Relaxed crystal structures

Ba2Cu3Sn5 (Ibam), relaxed in r2SCAN:
{"group": "Ibam", "cell": {"a": 11.091, "b": 13.473, "c": 6.7}, "sites": [["Ba", "8j", 0.246, 0.1279, 0], ["Cu", "4a", 0, 0, 0.25], ["Cu", "8j", 0.1249, 0.3766, 0], ["Sn", "4b", 0.5, 0, 0.25], ["Sn", "8g", 0, 0.258, 0.25], ["Sn", "8j", 0.1365, 0.8889, 0]]}
